Relaxed structures from a DFT study of interstitial Ru at the Lomer edge dislocation in Si (Fd-3m)

They can include metastable forms and reference structures, such as a clean host or a free molecule. Learned potentials proposed many of the starting structures, and made any amorphous part.

The defect in the dipole's cell (RuSi560, net moment 2 μB), relaxed in r2SCAN:
561
Lattice="19.118 -19.3038 -1.9265 19.1181 19.3038 1.9234 0 0 15.3992" pbc="T T T"
Si 19.192 -17.248 -0.001
Si 21.212 -15.866 -0.002
Si 17.381 -15.841 -0.002
Si 15.895 -11.678 0
Si 19.629 -11.739 -0.001
Si 23.469 -11.732 -0.002
Si 12.134 -11.541 0.015
Si 25.449 -10.368 -0.002
Si 14.058 -10.282 0.006
Si 17.784 -10.317 -0.001
Si 21.552 -10.345 -0.002
Si 8.274 -6.472 -0.001
Si 12.115 -6.471 -0.001
Si 15.827 -6.307 -0.001
Si 19.532 -6.192 -0.002
Si 23.398 -6.165 -0.002
Si 27.351 -6.033 -0.002
Si 31.275 -6.034 -0.002
Si 10.194 -5.237 -0.001
Si 6.491 -5.022 -0.001
Si 13.898 -5.022 -0.001
Si 17.579 -4.813 -0.002
Si 21.396 -4.805 -0.002
Si 25.29 -4.737 -0.002
Si 33.337 -4.739 -0.002
Si 29.313 -4.57 -0.002
Si 9.004 -1.243 -0.001
Si 11.386 -1.243 0
Si 5.41 -0.764 0
Si 14.979 -0.763 -0.002
Si 1.537 -0.708 0
Si 18.853 -0.706 -0.001
Si 22.727 -0.663 -0.002
Si 35.899 -0.664 -0.003
Si 26.658 -0.522 -0.002
Si 31.958 -0.545 -0.002
Si 18.85 -18.592 1.924
Si 17.576 -14.485 1.923
Si 21.393 -14.496 1.923
Si 19.529 -13.107 1.923
Si 23.395 -13.135 1.922
Si 15.823 -12.991 1.924
Si 10.193 -9.013 1.921
Si 14.054 -9.001 1.929
Si 17.784 -8.981 1.924
Si 21.552 -8.954 1.923
Si 25.45 -8.933 1.923
Si 29.312 -8.926 1.923
Si 8.262 -7.746 1.924
Si 12.125 -7.746 1.923
Si 15.898 -7.616 1.927
Si 19.629 -7.56 1.923
Si 23.47 -7.568 1.922
Si 27.376 -7.482 1.923
Si 10.194 -3.991 1.924
Si 6.583 -3.72 1.924
Si 13.806 -3.72 1.923
Si 17.391 -3.457 1.923
Si 21.218 -3.434 1.923
Si 25.167 -3.337 1.921
Si 33.463 -3.341 1.922
Si 29.312 -3.108 1.923
Si 8.506 -2.476 1.924
Si 11.883 -2.477 1.924
Si 4.986 -2.098 1.925
Si 15.403 -2.096 1.923
Si 19.2 -2.051 1.923
Si 23.059 -2.018 1.923
Si 35.568 -2.018 1.922
Si 27.061 -1.886 1.918
Si 31.567 -1.894 1.924
Si 7.938 1.896 1.924
Si 12.451 1.895 1.924
Si 3.935 2.022 1.925
Si 16.456 2.022 1.924
Si 20.32 2.058 1.924
Si 24.131 2.102 1.92
Si 34.507 2.103 1.922
Si 30.975 2.481 1.919
Si 10.194 3.111 1.924
Si 6.042 3.343 1.924
Si 14.346 3.343 1.924
Si 18.297 3.438 1.924
Si 22.132 3.465 1.924
Si 25.712 3.739 1.917
Si 32.905 3.724 1.926
Si 29.3 4.013 1.912
Si 8.257 7.484 1.924
Si 12.13 7.484 1.924
Si 16.036 7.571 1.925
Si 19.875 7.566 1.925
Si 23.6 7.643 1.941
Si 27.382 7.731 1.922
Si 10.194 8.928 1.924
Si 14.056 8.935 1.925
Si 17.953 8.959 1.925
Si 21.711 8.999 1.93
Si 25.461 9.005 1.919
Si 29.308 9.007 1.92
Si 23.681 12.995 1.923
Si 16.111 13.138 1.924
Si 19.974 13.112 1.925
Si 18.111 14.5 1.924
Si 21.928 14.488 1.924
Si 27.619 2.409 2.003
Si 19.199 -17.248 3.848
Si 21.215 -15.866 3.848
Si 17.39 -15.841 3.848
Si 15.893 -11.678 3.848
Si 19.627 -11.74 3.848
Si 23.469 -11.733 3.847
Si 12.122 -11.56 3.846
Si 25.449 -10.369 3.847
Si 14.046 -10.295 3.847
Si 17.783 -10.318 3.848
Si 21.55 -10.346 3.847
Si 8.273 -6.471 3.849
Si 12.115 -6.47 3.847
Si 19.532 -6.192 3.848
Si 23.398 -6.165 3.847
Si 27.351 -6.034 3.847
Si 31.274 -6.034 3.848
Si 10.194 -5.237 3.849
Si 6.491 -5.021 3.849
Si 13.898 -5.021 3.848
Si 17.58 -4.813 3.85
Si 21.396 -4.804 3.848
Si 25.289 -4.737 3.846
Si 33.336 -4.739 3.848
Si 29.313 -4.571 3.847
Si 9.004 -1.243 3.849
Si 11.386 -1.244 3.849
Si 5.411 -0.765 3.85
Si 14.978 -0.764 3.848
Si 1.54 -0.709 3.85
Si 18.852 -0.707 3.848
Si 22.727 -0.665 3.848
Si 35.905 -0.666 3.847
Si 31.972 -0.548 3.849
Si 7.546 0.545 3.849
Si 12.843 0.545 3.849
Si 3.604 0.668 3.85
Si 16.787 0.669 3.849
Si 20.662 0.712 3.848
Si 24.538 0.765 3.847
Si 34.099 0.767 3.847
Si 10.194 4.572 3.849
Si 6.169 4.741 3.849
Si 14.22 4.74 3.849
Si 18.115 4.808 3.848
Si 21.93 4.818 3.848
Si 25.621 5.03 3.843
Si 33.013 5.026 3.848
Si 29.29 5.239 3.846
Si 8.232 6.036 3.849
Si 12.156 6.035 3.849
Si 16.111 6.168 3.849
Si 19.978 6.197 3.849
Si 23.684 6.308 3.848
Si 31.222 6.464 3.845
Si 25.459 10.292 3.845
Si 14.057 10.371 3.849
Si 16.036 11.736 3.85
Si 23.614 11.681 3.847
Si 12.131 11.822 3.849
Si 22.117 15.845 3.848
Si 18.29 15.87 3.849
Si 20.308 17.252 3.848
Si 10.196 -10.287 3.85
Si 15.828 -6.306 3.851
Si 26.659 -0.558 3.855
Si 28.148 1.203 3.903
Si 30.519 1.241 3.856
Si 27.387 6.489 3.861
Si 17.954 10.35 3.85
Si 21.718 10.33 3.854
Si 19.874 11.748 3.852
Si 18.85 -18.592 5.773
Si 17.579 -14.485 5.773
Si 21.395 -14.495 5.773
Si 19.531 -13.106 5.773
Si 23.396 -13.135 5.772
Si 15.828 -12.99 5.774
Si 10.196 -9.006 5.774
Si 14.047 -9.012 5.774
Si 17.783 -8.982 5.773
Si 21.55 -8.955 5.772
Si 25.449 -8.934 5.772
Si 29.312 -8.926 5.772
Si 8.262 -7.745 5.774
Si 12.127 -7.742 5.774
Si 15.892 -7.624 5.774
Si 19.627 -7.56 5.773
Si 23.469 -7.57 5.771
Si 27.376 -7.483 5.772
Si 10.194 -3.991 5.774
Si 6.584 -3.721 5.774
Si 13.805 -3.721 5.774
Si 17.391 -3.456 5.773
Si 21.217 -3.434 5.773
Si 25.16 -3.347 5.775
Si 33.463 -3.342 5.773
Si 29.313 -3.112 5.774
Si 8.506 -2.476 5.774
Si 11.883 -2.477 5.774
Si 4.987 -2.098 5.775
Si 15.402 -2.097 5.773
Si 19.2 -2.05 5.773
Si 23.057 -2.019 5.773
Si 35.568 -2.017 5.772
Si 27.056 -1.905 5.778
Si 31.569 -1.895 5.774
Si 7.939 1.896 5.774
Si 12.45 1.895 5.774
Si 3.938 2.022 5.774
Si 16.453 2.022 5.774
Si 20.311 2.055 5.773
Si 24.108 2.099 5.771
Si 34.521 2.101 5.772
Si 27.624 2.476 5.788
Si 31.005 2.483 5.776
Si 10.194 3.111 5.774
Si 6.044 3.343 5.774
Si 14.345 3.343 5.774
Si 18.293 3.438 5.773
Si 22.121 3.462 5.773
Si 25.705 3.723 5.768
Si 32.926 3.726 5.774
Si 29.31 3.992 5.771
Si 8.258 7.484 5.774
Si 12.131 7.483 5.774
Si 16.038 7.57 5.774
Si 19.88 7.564 5.774
Si 23.614 7.623 5.772
Si 27.38 7.758 5.783
Si 10.194 8.927 5.774
Si 14.058 8.935 5.774
Si 17.956 8.957 5.774
Si 21.724 8.985 5.773
Si 25.453 9.015 5.774
Si 23.681 12.996 5.771
Si 16.11 13.139 5.774
Si 19.973 13.114 5.776
Si 18.11 14.501 5.775
Si 21.928 14.489 5.773
Si 19.199 -17.248 7.698
Si 21.215 -15.866 7.698
Si 17.39 -15.841 7.698
Si 15.893 -11.678 7.699
Si 19.627 -11.739 7.698
Si 23.468 -11.733 7.698
Si 12.122 -11.56 7.702
Si 25.449 -10.369 7.698
Si 10.196 -10.287 7.698
Si 14.046 -10.295 7.7
Si 17.783 -10.317 7.699
Si 21.551 -10.345 7.698
Si 8.273 -6.471 7.7
Si 12.115 -6.47 7.7
Si 15.827 -6.306 7.696
Si 19.531 -6.193 7.697
Si 23.394 -6.17 7.697
Si 27.35 -6.036 7.697
Si 31.275 -6.036 7.697
Si 10.194 -5.237 7.699
Si 6.491 -5.021 7.699
Si 13.898 -5.021 7.699
Si 17.58 -4.813 7.696
Si 21.395 -4.806 7.698
Si 25.285 -4.745 7.697
Si 33.337 -4.74 7.697
Si 29.314 -4.574 7.697
Si 9.004 -1.244 7.699
Si 11.386 -1.244 7.699
Si 5.411 -0.765 7.7
Si 14.978 -0.764 7.698
Si 1.54 -0.709 7.7
Si 18.851 -0.708 7.699
Si 22.725 -0.665 7.698
Si 35.904 -0.665 7.697
Si 26.664 -0.548 7.698
Si 31.965 -0.543 7.697
Si 7.546 0.545 7.699
Si 12.843 0.545 7.699
Si 3.604 0.669 7.7
Si 16.786 0.669 7.698
Si 20.66 0.713 7.698
Si 24.533 0.769 7.698
Si 34.098 0.768 7.697
Si 28.128 1.235 7.697
Si 30.508 1.246 7.698
Si 10.195 4.572 7.699
Si 6.17 4.741 7.699
Si 14.22 4.74 7.699
Si 18.114 4.808 7.699
Si 21.931 4.817 7.698
Si 25.61 5.022 7.698
Si 33.018 5.028 7.697
Si 29.313 5.238 7.698
Si 8.232 6.036 7.699
Si 12.157 6.035 7.699
Si 16.111 6.168 7.699
Si 19.978 6.196 7.699
Si 23.683 6.311 7.698
Si 27.392 6.471 7.698
Si 31.232 6.474 7.697
Si 17.955 10.348 7.699
Si 21.724 10.322 7.698
Si 25.454 10.3 7.698
Si 14.058 10.37 7.699
Si 16.037 11.735 7.699
Si 19.878 11.743 7.698
Si 23.611 11.686 7.698
Si 12.131 11.821 7.699
Si 22.118 15.844 7.698
Si 18.29 15.872 7.699
Si 20.309 17.252 7.698
Si 18.849 -18.592 9.623
Si 17.576 -14.485 9.623
Si 21.393 -14.496 9.623
Si 19.529 -13.107 9.623
Si 23.395 -13.135 9.623
Si 15.823 -12.991 9.624
Si 10.193 -9.013 9.627
Si 14.054 -9.001 9.618
Si 17.784 -8.981 9.623
Si 21.551 -8.955 9.623
Si 25.449 -8.934 9.623
Si 29.312 -8.926 9.622
Si 8.262 -7.746 9.625
Si 12.125 -7.746 9.625
Si 15.898 -7.616 9.621
Si 19.629 -7.56 9.623
Si 23.469 -7.569 9.624
Si 27.376 -7.483 9.623
Si 10.194 -3.992 9.624
Si 6.584 -3.721 9.624
Si 13.806 -3.72 9.624
Si 17.39 -3.458 9.623
Si 21.217 -3.435 9.622
Si 25.16 -3.347 9.62
Si 33.464 -3.342 9.621
Si 29.313 -3.112 9.621
Si 8.506 -2.476 9.624
Si 11.883 -2.477 9.624
Si 4.986 -2.098 9.625
Si 15.403 -2.097 9.623
Si 19.199 -2.052 9.623
Si 23.057 -2.019 9.622
Si 35.569 -2.019 9.621
Si 27.056 -1.905 9.617
Si 31.569 -1.895 9.62
Si 7.939 1.896 9.624
Si 12.45 1.895 9.624
Si 3.938 2.022 9.624
Si 16.453 2.022 9.624
Si 20.312 2.056 9.623
Si 24.108 2.1 9.626
Si 34.521 2.101 9.621
Si 27.624 2.476 9.607
Si 31.005 2.483 9.62
Si 10.194 3.111 9.624
Si 6.044 3.343 9.624
Si 14.345 3.343 9.624
Si 18.293 3.438 9.624
Si 22.121 3.462 9.624
Si 25.705 3.723 9.627
Si 32.926 3.726 9.621
Si 29.31 3.992 9.624
Si 8.258 7.484 9.624
Si 12.131 7.484 9.624
Si 16.038 7.57 9.624
Si 19.88 7.564 9.623
Si 23.614 7.623 9.623
Si 27.38 7.758 9.613
Si 10.194 8.927 9.624
Si 14.058 8.935 9.624
Si 17.955 8.958 9.624
Si 21.724 8.986 9.623
Si 25.453 9.015 9.622
Si 23.681 12.995 9.624
Si 16.111 13.137 9.624
Si 19.974 13.113 9.621
Si 18.11 14.501 9.622
Si 21.928 14.489 9.624
Si 19.192 -17.248 11.548
Si 21.212 -15.866 11.548
Si 17.381 -15.841 11.548
Si 15.896 -11.678 11.548
Si 19.629 -11.739 11.548
Si 23.469 -11.733 11.547
Si 12.135 -11.541 11.533
Si 25.449 -10.369 11.547
Si 14.059 -10.282 11.541
Si 17.785 -10.317 11.548
Si 21.551 -10.345 11.548
Si 8.273 -6.472 11.55
Si 12.115 -6.471 11.549
Si 15.827 -6.307 11.548
Si 19.532 -6.192 11.548
Si 23.398 -6.165 11.548
Si 27.351 -6.034 11.547
Si 31.274 -6.034 11.547
Si 10.194 -5.237 11.549
Si 6.491 -5.022 11.549
Si 13.898 -5.022 11.549
Si 17.579 -4.813 11.548
Si 21.396 -4.804 11.548
Si 25.289 -4.737 11.549
Si 33.336 -4.739 11.547
Si 29.313 -4.571 11.547
Si 9.004 -1.243 11.549
Si 11.386 -1.244 11.549
Si 5.411 -0.765 11.55
Si 14.979 -0.764 11.548
Si 1.54 -0.709 11.55
Si 18.852 -0.708 11.548
Si 22.727 -0.665 11.548
Si 35.906 -0.666 11.547
Si 26.659 -0.558 11.54
Si 31.972 -0.548 11.545
Si 7.546 0.545 11.549
Si 12.843 0.545 11.549
Si 3.604 0.669 11.549
Si 16.787 0.669 11.548
Si 20.662 0.712 11.548
Si 24.538 0.765 11.549
Si 34.099 0.767 11.546
Si 28.148 1.203 11.492
Si 30.519 1.241 11.54
Si 10.194 4.572 11.549
Si 6.169 4.741 11.549
Si 14.22 4.741 11.549
Si 18.115 4.808 11.549
Si 21.93 4.818 11.549
Si 33.013 5.026 11.546
Si 29.29 5.239 11.549
Si 8.232 6.036 11.549
Si 12.156 6.036 11.549
Si 16.111 6.168 11.549
Si 19.978 6.197 11.548
Si 23.684 6.308 11.548
Si 27.387 6.489 11.535
Si 31.222 6.464 11.549
Si 17.954 10.349 11.548
Si 21.718 10.33 11.542
Si 14.057 10.37 11.549
Si 16.036 11.736 11.549
Si 19.874 11.748 11.545
Si 23.614 11.681 11.549
Si 12.131 11.821 11.549
Si 22.117 15.845 11.549
Si 18.291 15.87 11.548
Si 20.308 17.252 11.548
Si 25.621 5.03 11.553
Si 25.459 10.292 11.551
Si 27.619 2.409 13.392
Si 18.845 -18.592 13.473
Si 17.587 -14.486 13.473
Si 21.397 -14.496 13.473
Si 19.536 -13.107 13.473
Si 23.397 -13.135 13.472
Si 15.839 -12.991 13.473
Si 10.193 -9.013 13.474
Si 14.05 -9.007 13.473
Si 17.783 -8.982 13.473
Si 21.552 -8.954 13.472
Si 25.449 -8.933 13.472
Si 29.312 -8.926 13.472
Si 8.262 -7.747 13.474
Si 12.125 -7.747 13.473
Si 15.894 -7.62 13.473
Si 19.628 -7.56 13.473
Si 23.47 -7.568 13.473
Si 27.376 -7.482 13.472
Si 10.194 -3.991 13.474
Si 6.583 -3.72 13.474
Si 13.806 -3.72 13.474
Si 17.391 -3.457 13.473
Si 21.218 -3.433 13.473
Si 25.167 -3.337 13.474
Si 33.463 -3.341 13.473
Si 29.312 -3.108 13.472
Si 8.506 -2.476 13.474
Si 11.883 -2.477 13.474
Si 4.986 -2.098 13.474
Si 15.403 -2.097 13.473
Si 19.201 -2.051 13.473
Si 23.059 -2.018 13.473
Si 35.568 -2.018 13.472
Si 27.061 -1.886 13.476
Si 31.567 -1.894 13.471
Si 7.938 1.896 13.474
Si 12.451 1.895 13.474
Si 3.935 2.022 13.474
Si 16.456 2.023 13.473
Si 20.32 2.058 13.473
Si 24.131 2.102 13.476
Si 34.508 2.102 13.471
Si 30.976 2.48 13.477
Si 10.194 3.111 13.474
Si 6.042 3.343 13.474
Si 14.346 3.343 13.474
Si 18.297 3.438 13.474
Si 22.132 3.465 13.473
Si 25.713 3.739 13.479
Si 32.905 3.724 13.469
Si 29.3 4.013 13.483
Si 8.257 7.484 13.474
Si 12.13 7.484 13.474
Si 16.036 7.571 13.474
Si 19.875 7.566 13.472
Si 23.6 7.644 13.455
Si 27.382 7.731 13.474
Si 10.194 8.927 13.474
Si 14.056 8.935 13.474
Si 17.953 8.959 13.473
Si 21.711 8.999 13.466
Si 25.461 9.005 13.476
Si 29.308 9.007 13.475
Si 23.681 12.995 13.473
Si 16.11 13.138 13.474
Si 19.974 13.112 13.473
Si 18.111 14.5 13.473
Si 21.928 14.489 13.473
Si 7.545 0.545 15.399
Si 12.844 0.546 15.398
Si 3.602 0.669 15.399
Si 16.788 0.67 15.398
Si 20.663 0.713 15.398
Si 24.534 0.771 15.398
Si 34.089 0.768 15.396
Si 30.506 1.248 15.397
Si 28.136 1.252 15.397
Ru 27.504 3.831 15.397
Si 10.193 4.572 15.399
Si 6.17 4.741 15.399
Si 14.215 4.74 15.399
Si 18.103 4.808 15.398
Si 21.902 4.813 15.398
Si 33.038 5.016 15.397
Si 25.48 5.089 15.397
Si 29.399 5.321 15.397
Si 8.232 6.035 15.399
Si 12.154 6.035 15.399
Si 16.104 6.168 15.399
Si 19.959 6.199 15.398
Si 23.597 6.365 15.397
Si 27.381 6.457 15.397
Si 31.307 6.519 15.397
Si 17.955 10.349 15.399
Si 21.721 10.326 15.398
Si 25.457 10.293 15.398
Si 14.057 10.37 15.399
Si 16.037 11.735 15.399
Si 19.876 11.746 15.398
Si 23.614 11.682 15.397
Si 12.131 11.822 15.399
Si 22.117 15.845 15.398
Si 18.29 15.87 15.399
Si 20.308 17.252 15.398
